Relaxed structures from a DFT study of interstitial O near the interface of amorphous HfO2 on amorphous In3GaZn2O8

They can include metastable forms and reference structures, such as a clean host or a free molecule. Learned potentials proposed many of the starting structures, and made any amorphous part.

A periodic cell (Ga10Hf40In30O161Zn20, charge -1, net moment 1 μB), relaxed in r2SCAN:
261
Lattice="11 0 0 0 11 0 0 0 26.6804" pbc="T T T"
O 4.37 5.778 0.332
In 1.734 9.256 0.263
O 5.074 0.033 0.521
O 3.487 8.28 0.729
Ga 0.829 4.093 0.751
In 9.618 1.848 0.946
O 10.513 5.41 0.935
Zn 5.065 1.889 1.093
O 0.42 7.789 1.131
O 7.015 5.311 1.414
Zn 6.908 7.395 1.413
O 7.419 9.675 1.477
O 8.856 7.355 1.59
In 9.61 9.404 1.79
O 0.587 2.62 1.924
O 0.693 10.22 1.899
In 1.878 0.958 1.977
O 1.949 5.068 1.974
In 4.869 9.519 1.951
In 3.655 6.528 2.107
Zn 7.216 0.434 2.275
In 8.882 5.271 2.343
O 3.566 2.162 2.421
Zn 5.925 4.131 2.429
Ga 0.73 6.458 2.414
O 9.23 0.422 2.479
O 6.429 2.287 2.509
O 9.138 3.204 2.753
O 5.391 7.62 2.754
O 3.123 10.413 2.925
Zn 3.023 3.811 3.274
O 2.112 7.347 3.302
O 4.599 5.027 3.448
O 5.775 10.721 3.534
O 10.502 5.93 3.675
In 1.523 9.259 3.694
Zn 4.228 0.859 3.833
O 10.251 9.091 3.882
Zn 7.751 2.442 3.968
In 10.986 3.368 3.981
O 7.874 5.619 4.23
O 0.678 1.264 4.264
In 9.928 0.123 4.518
In 5.758 6.581 4.651
In 9.227 7.377 4.663
O 1.845 3.949 4.761
O 7.989 0.691 4.937
O 7.272 8.096 4.862
In 6.622 9.943 5.308
O 3.473 1.333 5.484
O 9.761 3.635 5.62
O 7.026 3.091 5.671
O 3.821 6.912 5.657
O 1.828 9.307 5.747
Ga 8.059 4.648 5.847
In 1.519 1.137 6.234
In 2.583 5.269 6.192
O 6.291 5.51 6.349
O 4.725 9.7 6.311
O 10.637 0.025 6.517
O 9.877 7.94 6.545
Ga 3.332 8.466 6.509
Zn 5.466 3.578 6.838
Ga 4.233 0.397 6.898
In 7.597 1.417 6.959
Zn 0.308 9.159 6.978
O 7.445 10.34 7.189
O 5.537 1.563 7.398
O 8.801 5.309 7.427
O 0.966 5.53 7.414
O 3.791 4.214 7.456
In 10.552 3.963 7.647
O 2.705 0.278 7.888
O 0.829 2.247 7.913
Ga 9.112 7.051 7.922
O 9.06 2.308 8.062
Zn 6.316 6.058 8.162
O 2.8 8.085 8.234
In 10.283 0.556 8.561
O 7.497 7.542 8.719
O 6.297 4.069 8.765
Zn 1.432 6.707 8.933
O 0.473 9.747 8.854
In 7.001 9.651 9.075
O 10.388 7.001 9.259
Zn 5.38 1.296 9.413
Zn 2.091 1.925 9.36
In 4.274 4.447 9.513
In 2.612 9.775 9.523
O 4.96 10.365 9.557
O 7.257 1.185 9.658
In 7.975 3.338 9.72
O 9.029 10.003 9.717
O 9.998 4.211 9.766
O 5.221 6.419 9.803
O 3.954 2.434 9.877
O 2.594 5.59 10.133
Ga 10.507 8.773 10.258
O 10.39 1.166 10.52
O 2.282 0.445 10.723
Ga 9.733 5.883 10.726
O 1.315 7.999 10.698
In 6.942 7.042 11.003
O 7.944 5.231 11.124
In 3.672 7.162 11.086
In 8.475 0.537 11.226
O 1.592 2.924 11.178
O 6.637 9.089 11.154
O 9.11 7.634 11.286
O 3.534 9.152 11.547
Ga 5.13 10.113 11.547
In 10.541 2.992 11.584
O 8.426 2.663 11.74
Zn 0.748 0.354 11.861
In 3.544 1.905 11.929
In 1.974 4.763 12.035
O 4.001 4.049 12.108
O 10.792 5.192 12.116
O 10.804 9.653 12.078
O 5.427 0.88 12.197
O 5.362 6.769 12.519
In 1.335 8.265 12.836
Zn 7.911 4.17 12.86
O 2.625 6.547 12.944
In 9.073 8.786 13.048
O 8.038 10.687 13.028
O 10.792 1.495 13.153
Ga 4.822 5.168 13.293
O 2.579 0.952 13.541
O 5.175 9.857 13.664
O 6.292 4.192 13.803
O 10.601 7.46 13.763
O 1.176 3.946 13.957
O 7.661 7.702 14.035
Zn 5.791 8.038 13.969
Hf 6.349 0.411 14.209
Hf 10.825 5.533 14.24
Zn 3.335 10.307 14.323
O 9.109 4.46 14.363
Zn 9.799 0.687 14.696
Hf 1.187 2.024 14.683
O 2.274 8.67 14.73
O 5.208 1.932 15.065
O 4.25 5.319 15.066
O 8.08 0.462 15.384
O 0.514 10.935 15.364
O 1.24 6.285 15.549
Zn 8.139 6.729 15.554
O 10.449 2.405 15.687
Hf 3.157 6.976 15.731
O 4.947 7.985 15.709
Hf 5.766 3.912 15.765
O 2.502 2.326 16.174
O 9.854 5.901 16.164
O 5.877 10.765 16.174
O 3.129 10.702 16.27
O 7.44 2.815 16.374
Hf 9.213 3.803 16.418
O 6.882 5.465 16.427
Hf 1.388 9.752 16.708
Hf 4.326 1.194 16.823
O 7.655 7.968 17.072
Hf 5.826 8.966 17.241
Hf 7.781 0.924 17.314
O 4.598 3.419 17.336
O 2.377 5.475 17.285
O 2.668 8.093 17.411
O 10.783 8.268 17.37
Hf 0.4 6.307 17.484
O 0.158 4.151 17.571
O 9.505 10.709 17.651
Hf 2.108 3.395 17.854
O 9.227 2.119 18.214
O 8.678 4.69 18.199
O 5.93 1.32 18.286
Hf 7.095 6.027 18.382
Hf 9.054 8.842 18.358
O 5.352 7.413 18.487
O 7.257 10.084 18.543
O 1.291 10.695 18.49
O 3.345 1.823 18.617
O 4.561 9.97 18.569
O 0.866 2.192 19.103
Hf 10.497 0.608 19.219
O 6.033 4.762 19.344
Hf 5.142 3.011 19.426
Hf 10.082 3.692 19.438
O 2.618 4.504 19.445
Hf 3.653 8.232 19.431
O 10.801 5.848 19.485
O 8.426 7.18 19.488
O 1.592 7.707 19.845
O 10.045 9.496 20.007
Hf 2.482 0.737 20.102
Hf 5.953 10.848 20.058
O 6.782 2.307 20.442
O 4.473 1.103 20.736
O 9.794 1.955 20.685
O 8.687 4.51 20.723
Hf 1.62 5.748 20.665
O 3.735 6.662 20.743
O 2.738 9.775 20.761
O 0.632 0.227 21.015
O 5.139 9.164 20.959
O 0.359 4.039 21.155
Hf 9.352 6.335 21.169
Hf 0.741 9.083 21.201
O 4.525 3.699 21.279
O 7.397 10.71 21.399
O 2.283 2.022 21.724
Hf 7.411 3.436 21.892
O 0.118 7.017 21.925
Hf 0.279 2.178 22.083
O 8.066 7.628 22.069
Hf 4.459 5.534 22.277
O 6.478 5.233 22.404
O 2.29 5.637 22.559
Hf 3.941 9.175 22.602
Hf 8.251 9.537 22.647
Hf 4.134 2.185 22.681
O 1.999 8.584 22.842
O 10.259 9.424 22.807
O 4.194 0.074 23.135
O 8.945 5.455 23.099
O 8.872 2.663 23.213
O 6.189 2.353 23.257
O 4.861 7.417 23.313
O 0.626 0.684 23.741
O 4.036 4.082 23.676
O 0.425 3.25 23.845
Hf 7.311 6.611 23.802
Hf 1.357 6.887 23.82
O 8.646 10.945 24.244
O 7.337 8.667 24.267
Hf 9.728 4.229 24.525
Hf 7.546 1.715 24.645
O 3.216 1.862 24.6
Hf 10.53 10.265 24.694
O 6.15 0.197 24.921
O 10.966 5.912 24.938
O 3.763 9.227 24.875
O 5.791 5.816 24.997
O 2.825 6.332 25.055
O 0.596 8.512 25.246
Hf 4.139 0.144 25.275
Hf 1.175 1.912 25.28
O 8.061 3.507 25.477
O 8.428 6.256 25.513
Hf 3.856 4.34 25.63
Hf 4.513 7.401 25.58
Hf 7.306 9.913 26.073
O 10.849 0.588 26.213
O 10.598 3.149 26.215
O 9.308 9.165 26.229
O 2.171 3.523 26.305
Zn 6.782 4.694 26.287
O 5.298 3.183 26.39
Hf 10.05 7.121 26.362
O 2.39 0.312 26.525
O 7.938 0.974 26.628
O 6.061 8.315 26.554

A periodic cell (Ga10Hf40In30O161Zn20), relaxed in r2SCAN:
261
Lattice="11 0 0 0 11 0 0 0 26.6804" pbc="T T T"
O 4.356 5.743 0.345
In 1.721 9.251 0.272
O 5.071 0.002 0.507
Ga 0.832 4.085 0.746
O 3.47 8.262 0.734
O 10.502 5.396 0.922
In 9.616 1.838 0.952
Zn 5.071 1.865 1.082
O 0.395 7.788 1.132
O 7.002 5.293 1.43
Zn 6.897 7.38 1.427
O 7.41 9.663 1.488
O 8.843 7.341 1.594
In 9.606 9.391 1.796
O 0.58 2.614 1.916
O 0.693 10.216 1.904
In 1.876 0.955 1.983
O 1.936 5.054 1.982
In 4.862 9.505 1.957
In 3.65 6.508 2.119
Zn 7.218 0.418 2.299
In 8.877 5.258 2.346
O 3.567 2.158 2.412
Ga 0.723 6.454 2.409
O 9.231 0.409 2.478
O 6.42 2.271 2.512
Zn 5.914 4.114 2.452
O 9.136 3.193 2.76
O 5.381 7.607 2.763
O 3.123 10.409 2.927
Zn 3.019 3.796 3.288
O 2.104 7.338 3.301
O 4.592 5.016 3.469
O 5.772 10.707 3.542
O 10.501 5.915 3.671
In 1.529 9.251 3.702
Zn 4.234 0.859 3.826
O 10.255 9.084 3.887
Zn 7.745 2.441 3.97
In 10.989 3.378 3.98
O 7.878 5.613 4.239
O 0.682 1.269 4.258
In 9.937 0.12 4.515
In 5.762 6.574 4.66
In 9.231 7.371 4.667
O 1.85 3.938 4.785
O 7.995 0.687 4.932
O 7.276 8.088 4.87
In 6.627 9.935 5.314
O 3.485 1.339 5.481
O 9.778 3.646 5.631
O 7.038 3.091 5.68
O 3.83 6.91 5.669
O 1.844 9.302 5.756
Ga 8.07 4.647 5.857
In 1.529 1.153 6.224
In 2.601 5.265 6.206
O 4.736 9.702 6.329
O 6.301 5.506 6.362
O 10.654 0.028 6.514
O 9.892 7.932 6.548
Ga 3.345 8.463 6.523
Ga 4.244 0.405 6.893
Zn 5.478 3.581 6.867
In 7.617 1.416 6.951
Zn 0.318 9.158 6.977
O 7.466 10.34 7.187
O 5.554 1.563 7.4
O 8.808 5.307 7.446
O 3.805 4.231 7.495
O 1.002 5.535 7.454
In 10.576 3.973 7.644
O 2.719 0.297 7.892
O 0.845 2.252 7.917
Ga 9.128 7.051 7.929
O 9.075 2.308 8.068
Zn 6.329 6.063 8.167
O 2.828 8.086 8.257
In 10.311 0.557 8.556
O 7.518 7.555 8.734
O 6.308 4.067 8.788
O 0.501 9.745 8.857
Zn 1.464 6.715 8.966
In 7.017 9.69 9.081
Zn 2.132 1.915 9.336
O 10.402 7.012 9.271
Zn 5.404 1.31 9.41
In 2.638 9.79 9.519
In 4.284 4.46 9.553
O 4.956 10.377 9.576
O 7.276 1.143 9.661
In 8.004 3.342 9.703
O 9.058 10.002 9.723
O 10.04 4.223 9.764
O 5.252 6.426 9.814
O 3.971 2.436 9.873
O 2.625 5.643 10.233
Ga 10.52 8.782 10.26
O 10.439 1.161 10.516
O 2.302 0.455 10.734
Ga 9.776 5.889 10.735
O 1.318 8.003 10.723
In 7.01 7.07 10.963
O 7.985 5.241 11.121
In 3.751 7.186 11.123
In 8.517 0.532 11.23
O 1.654 2.969 11.225
O 6.653 9.108 11.158
O 9.156 7.642 11.327
In 10.596 3.005 11.534
Ga 5.147 10.134 11.549
O 3.548 9.159 11.578
O 8.48 2.657 11.696
Zn 0.771 0.374 11.876
In 3.556 1.919 11.921
O 4.06 4.083 12.059
In 2.031 4.803 12.132
O 10.831 5.203 12.135
O 10.812 9.681 12.098
O 5.432 0.897 12.216
O 5.452 6.772 12.514
Zn 7.983 4.144 12.826
In 1.344 8.31 12.814
O 8.066 10.703 13.043
O 2.682 6.611 13.137
In 9.123 8.798 13.091
O 10.812 1.537 13.155
Ga 5.022 5.106 13.208
O 2.593 0.994 13.558
O 5.202 9.868 13.671
O 6.369 4.023 13.768
O 10.68 7.46 13.839
O 1.213 4.001 14.02
Zn 5.883 8.069 13.956
O 7.728 7.723 14.095
Hf 6.356 0.435 14.215
Hf 10.785 5.512 14.266
Zn 3.365 10.364 14.326
O 9.103 4.459 14.359
Zn 9.786 0.741 14.686
Hf 1.182 2.051 14.691
O 2.25 8.752 14.694
O 4.398 5.343 14.94
O 5.178 1.925 15.096
O 8.079 0.485 15.39
Hf 3.247 6.997 15.394
O 0.489 10.954 15.376
Zn 8.248 6.739 15.603
O 10.462 2.452 15.696
O 1.274 6.224 15.663
O 4.936 8.019 15.673
Hf 5.802 3.9 15.759
O 2.47 2.322 16.221
O 9.912 5.889 16.194
O 5.877 10.779 16.189
O 3.132 10.692 16.29
O 7.45 2.818 16.398
O 6.909 5.464 16.4
Hf 9.231 3.862 16.456
O 2.215 5.414 16.462
Hf 1.369 9.737 16.664
Hf 4.317 1.21 16.849
O 7.634 7.963 17.075
Hf 5.82 8.978 17.241
Hf 7.773 0.932 17.321
O 4.613 3.447 17.33
O 2.542 7.868 17.333
O 10.814 8.262 17.397
O 0.144 4.193 17.621
O 9.475 10.692 17.656
Hf 0.728 6.427 17.785
Hf 2.033 3.369 17.874
O 9.243 2.109 18.223
O 8.611 4.662 18.238
O 5.925 1.306 18.312
Hf 9.06 8.81 18.342
Hf 7.066 6.032 18.363
O 5.295 7.409 18.444
O 7.225 10.055 18.545
O 1.291 10.692 18.46
O 4.494 9.937 18.55
O 3.347 1.913 18.678
O 2.214 5.097 18.946
O 0.882 2.179 19.098
Hf 10.491 0.592 19.206
Hf 5.204 3.022 19.439
Hf 10.053 3.7 19.445
O 5.958 4.833 19.36
Hf 3.595 8.168 19.375
O 10.675 5.889 19.541
O 8.342 7.202 19.504
O 1.466 7.689 19.721
O 10.017 9.494 19.999
Hf 2.492 0.693 20.086
Hf 5.912 10.754 20.061
O 6.8 2.43 20.494
O 4.495 1.065 20.735
O 9.813 1.947 20.69
O 8.701 4.513 20.747
Hf 1.511 5.77 20.733
O 3.615 6.666 20.747
O 2.702 9.709 20.722
O 5.103 9.091 20.933
O 0.63 0.198 20.995
O 0.429 4.006 21.104
O 4.287 3.711 21.162
Hf 9.281 6.359 21.166
Hf 0.694 9.084 21.196
O 7.345 10.703 21.41
O 2.277 1.946 21.717
O 0.087 7.002 21.918
Hf 7.467 3.477 21.981
Hf 0.287 2.141 22.091
O 8.014 7.631 22.101
Hf 4.404 5.505 22.242
O 6.414 5.211 22.392
O 2.26 5.631 22.604
Hf 3.908 9.13 22.589
Hf 4.129 2.16 22.657
Hf 8.203 9.543 22.675
O 1.959 8.568 22.824
O 10.219 9.421 22.799
O 4.176 0.033 23.113
O 8.859 5.398 23.104
O 6.177 2.36 23.251
O 8.893 2.62 23.258
O 4.824 7.379 23.306
O 4.038 4.059 23.647
O 0.599 0.674 23.732
O 0.43 3.246 23.828
Hf 7.251 6.604 23.817
Hf 1.346 6.89 23.865
O 7.277 8.664 24.282
O 8.615 10.934 24.261
Hf 9.726 4.207 24.536
O 3.202 1.837 24.561
Hf 7.517 1.71 24.673
Hf 10.502 10.257 24.702
O 6.126 0.194 24.917
O 10.922 5.913 24.923
O 3.737 9.199 24.866
O 5.752 5.788 25.008
O 2.795 6.321 25.092
O 0.578 8.512 25.25
Hf 4.119 0.12 25.257
Hf 1.171 1.899 25.276
O 8.046 3.513 25.482
O 8.384 6.282 25.516
Hf 3.866 4.319 25.616
Hf 4.488 7.386 25.603
Hf 7.271 9.906 26.091
O 10.839 0.575 26.21
O 10.595 3.133 26.206
O 9.281 9.158 26.23
O 2.171 3.51 26.291
Zn 6.768 4.688 26.305
O 5.298 3.142 26.358
Hf 10.014 7.115 26.368
O 2.382 0.309 26.514
O 7.92 0.972 26.64
O 6.039 8.295 26.573

A periodic cell (Ga10Hf40In30O161Zn20, charge -2), relaxed in r2SCAN:
261
Lattice="11 0 0 0 11 0 0 0 26.6804" pbc="T T T"
In 1.744 9.268 0.247
O 4.37 5.81 0.301
O 5.06 0.076 0.548
O 3.5 8.301 0.723
Ga 0.83 4.101 0.751
In 9.622 1.862 0.938
O 10.524 5.42 0.948
Zn 5.041 1.933 1.099
O 0.45 7.788 1.125
O 7.019 5.341 1.397
Zn 6.923 7.426 1.396
O 7.419 9.674 1.463
O 8.873 7.37 1.6
In 9.614 9.416 1.784
O 0.591 2.631 1.93
In 4.872 9.537 1.95
O 0.696 10.221 1.894
In 1.877 0.963 1.978
O 1.962 5.079 1.968
In 3.662 6.545 2.086
Zn 7.21 0.459 2.208
In 8.882 5.283 2.335
O 3.558 2.174 2.436
Zn 5.933 4.153 2.398
Ga 0.738 6.461 2.418
O 9.228 0.432 2.477
O 6.431 2.308 2.5
O 5.396 7.635 2.744
O 9.135 3.216 2.751
O 3.122 10.42 2.934
Zn 3.023 3.832 3.273
O 2.123 7.351 3.302
O 4.605 5.042 3.427
O 5.784 10.744 3.521
O 10.506 5.936 3.678
In 1.522 9.261 3.69
Zn 4.227 0.867 3.839
O 10.252 9.099 3.881
Zn 7.745 2.437 3.962
In 10.981 3.374 3.982
O 7.873 5.625 4.225
O 0.672 1.27 4.269
In 9.923 0.129 4.517
In 5.754 6.588 4.642
In 9.224 7.384 4.655
O 1.84 3.963 4.755
O 7.988 0.698 4.945
O 7.268 8.104 4.856
In 6.617 9.953 5.295
O 3.466 1.331 5.49
O 9.753 3.634 5.619
O 7.018 3.091 5.667
O 3.817 6.913 5.659
O 1.817 9.304 5.745
Ga 8.051 4.649 5.84
In 1.51 1.133 6.24
In 2.571 5.275 6.195
O 6.282 5.513 6.341
O 4.716 9.7 6.298
O 10.628 0.024 6.52
O 9.868 7.942 6.542
Ga 3.323 8.467 6.508
Zn 5.458 3.578 6.831
Ga 4.225 0.392 6.905
In 7.582 1.416 6.965
Zn 0.299 9.159 6.982
O 7.425 10.339 7.186
O 5.523 1.566 7.402
O 3.782 4.21 7.447
O 8.79 5.311 7.418
O 0.947 5.529 7.407
In 10.534 3.96 7.653
O 2.693 0.266 7.887
O 0.819 2.246 7.915
Ga 9.098 7.053 7.918
O 9.049 2.305 8.06
Zn 6.304 6.054 8.16
O 2.78 8.084 8.23
In 10.268 0.553 8.569
O 7.479 7.538 8.703
O 6.286 4.067 8.757
Zn 1.408 6.704 8.932
O 0.458 9.743 8.859
In 6.986 9.636 9.072
O 10.372 6.997 9.256
Zn 5.362 1.29 9.425
Zn 2.062 1.929 9.379
In 4.262 4.439 9.506
In 2.596 9.771 9.53
O 4.953 10.36 9.547
O 7.243 1.193 9.656
In 7.958 3.333 9.728
O 9.012 10.003 9.713
O 9.968 4.206 9.767
O 5.2 6.413 9.801
O 3.936 2.43 9.886
O 2.572 5.567 10.104
Ga 10.495 8.767 10.269
O 10.363 1.172 10.526
O 2.259 0.44 10.727
Ga 9.701 5.878 10.726
O 1.297 7.989 10.709
In 6.9 7.027 11.031
O 7.912 5.221 11.129
In 3.63 7.152 11.073
O 6.622 9.079 11.149
In 8.453 0.535 11.229
O 1.554 2.906 11.166
O 9.07 7.628 11.266
O 3.521 9.147 11.522
In 10.507 2.988 11.627
Ga 5.117 10.098 11.554
O 8.39 2.659 11.754
Zn 0.724 0.343 11.868
In 3.522 1.896 11.944
In 1.94 4.743 12.01
O 3.968 4.035 12.132
O 10.767 5.187 12.102
O 10.779 9.641 12.075
O 5.409 0.871 12.189
O 5.308 6.767 12.526
Zn 7.865 4.167 12.877
O 2.594 6.519 12.891
In 1.307 8.239 12.88
In 9.025 8.774 13.033
O 8.01 10.678 13.026
O 10.771 1.475 13.16
Ga 4.735 5.187 13.329
O 2.567 0.938 13.553
O 5.148 9.84 13.648
O 10.536 7.454 13.73
O 6.252 4.262 13.83
O 1.142 3.921 13.933
O 7.609 7.693 14.027
Zn 5.724 8.011 14.006
Hf 6.329 0.396 14.211
Hf 10.813 5.54 14.237
O 9.106 4.417 14.345
Zn 3.306 10.262 14.328
Zn 9.788 0.664 14.712
Hf 1.174 2.014 14.705
O 2.252 8.639 14.771
O 5.218 1.948 15.051
O 4.189 5.292 15.116
O 8.059 0.464 15.388
O 0.505 10.924 15.362
O 1.208 6.301 15.509
Zn 8.12 6.734 15.55
O 10.428 2.377 15.689
O 4.907 7.944 15.745
Hf 5.757 3.919 15.783
Hf 3.099 6.895 15.905
O 9.827 5.877 16.129
O 5.839 10.737 16.141
O 2.48 2.371 16.182
O 3.101 10.713 16.256
O 7.434 2.829 16.378
Hf 9.219 3.793 16.408
O 6.872 5.473 16.446
Hf 1.378 9.734 16.716
Hf 4.297 1.19 16.786
O 7.666 7.985 17.067
Hf 5.82 8.957 17.236
Hf 7.779 0.937 17.32
O 4.529 3.471 17.335
O 10.798 8.247 17.389
Hf 0.4 6.249 17.461
O 2.715 8.185 17.47
O 0.192 4.127 17.551
O 2.36 5.594 17.565
O 9.518 10.706 17.64
Hf 2.192 3.478 17.875
O 5.895 1.353 18.228
O 9.226 2.116 18.213
O 8.723 4.699 18.2
Hf 7.111 6.011 18.398
Hf 9.073 8.839 18.354
O 3.336 1.746 18.544
O 5.396 7.399 18.505
O 7.266 10.122 18.535
O 1.286 10.678 18.5
O 4.6 9.965 18.581
O 0.881 2.19 19.093
Hf 10.511 0.605 19.21
O 6.109 4.666 19.327
Hf 5.025 3.01 19.422
Hf 10.091 3.672 19.444
O 10.875 5.802 19.501
O 8.471 7.157 19.477
Hf 3.699 8.231 19.455
O 2.894 4.123 19.683
O 1.687 7.657 19.918
O 10.062 9.487 20.009
Hf 5.981 10.926 20.038
Hf 2.467 0.757 20.08
O 6.752 2.151 20.385
Hf 1.772 5.61 20.562
O 4.434 1.146 20.719
O 9.813 1.939 20.679
O 3.848 6.551 20.675
O 8.691 4.464 20.766
O 2.75 9.796 20.762
O 0.644 0.23 21.018
O 5.147 9.2 20.976
O 0.405 4.014 21.14
Hf 9.403 6.304 21.164
Hf 0.773 9.055 21.186
O 4.909 3.676 21.413
O 7.413 10.701 21.384
O 2.3 2.042 21.744
Hf 7.222 3.423 21.791
O 0.133 7.037 21.933
O 8.127 7.644 22.045
Hf 0.292 2.17 22.071
Hf 4.522 5.593 22.321
O 6.545 5.343 22.398
O 2.322 5.647 22.484
Hf 3.946 9.236 22.598
Hf 8.297 9.545 22.614
Hf 4.134 2.192 22.694
O 2.021 8.596 22.848
O 10.3 9.444 22.804
O 9.033 5.533 23.121
O 4.219 0.119 23.153
O 8.798 2.733 23.187
O 6.183 2.331 23.296
O 4.838 7.468 23.301
O 0.669 0.682 23.749
O 4.012 4.102 23.657
O 0.406 3.236 23.84
Hf 7.389 6.64 23.794
Hf 1.354 6.876 23.755
O 7.389 8.684 24.247
O 8.676 10.963 24.234
Hf 9.715 4.228 24.505
Hf 7.572 1.733 24.626
O 3.239 1.893 24.634
Hf 10.557 10.268 24.682
O 6.172 0.194 24.938
O 0.006 5.905 24.946
O 3.765 9.266 24.887
O 5.812 5.851 24.953
O 2.85 6.33 24.995
O 0.613 8.507 25.235
Hf 4.163 0.172 25.297
Hf 1.18 1.922 25.284
O 8.08 3.5 25.516
O 8.457 6.245 25.534
Hf 3.842 4.36 25.612
Hf 4.518 7.423 25.552
Hf 7.343 9.913 26.049
O 10.857 0.598 26.211
O 10.61 3.161 26.217
O 9.339 9.167 26.228
O 2.173 3.54 26.306
Zn 6.787 4.726 26.26
O 5.294 3.234 26.41
Hf 10.094 7.118 26.352
O 2.394 0.328 26.535
O 6.078 8.329 26.52
O 7.951 0.967 26.638
